Relaxed crystal structures

Y2InSe (P63/mmc), relaxed in r2SCAN+rVV10:
{"group": "P6_3/mmc", "cell": {"a": 3.933, "c": 15.854}, "sites": [["Y", "4f", "1/3", "2/3", 0.6085], ["In", "2c", "1/3", "2/3", 0.25], ["Se", "2a", 0, 0, 0]]}

Sc2InTe (P63/mmc), relaxed in r2SCAN+rVV10:
{"group": "P6_3/mmc", "cell": {"a": 3.906, "c": 15.256}, "sites": [["Sc", "4f", "1/3", "2/3", 0.6196], ["In", "2c", "1/3", "2/3", 0.25], ["Te", "2a", 0, 0, 0]]}

Sc2GaTe (P63/mmc), relaxed in r2SCAN+rVV10:
{"group": "P6_3/mmc", "cell": {"a": 3.868, "c": 14.518}, "sites": [["Sc", "4f", "1/3", "2/3", 0.6298], ["Ga", "2c", "1/3", "2/3", 0.25], ["Te", "2a", 0, 0, 0]]}

Y2GaSe (P63/mmc), relaxed in r2SCAN+rVV10:
{"group": "P6_3/mmc", "cell": {"a": 3.942, "c": 14.868}, "sites": [["Y", "4f", "1/3", "2/3", 0.6193], ["Ga", "2c", "1/3", "2/3", 0.25], ["Se", "2a", 0, 0, 0]]}

Sc2GaTe (P63/mmc), relaxed in LDA:
{"group": "P6_3/mmc", "cell": {"a": 3.771, "c": 14.348}, "sites": [["Sc", "4f", "1/3", "2/3", 0.6287], ["Ga", "2c", "1/3", "2/3", 0.25], ["Te", "2a", 0, 0, 0]]}
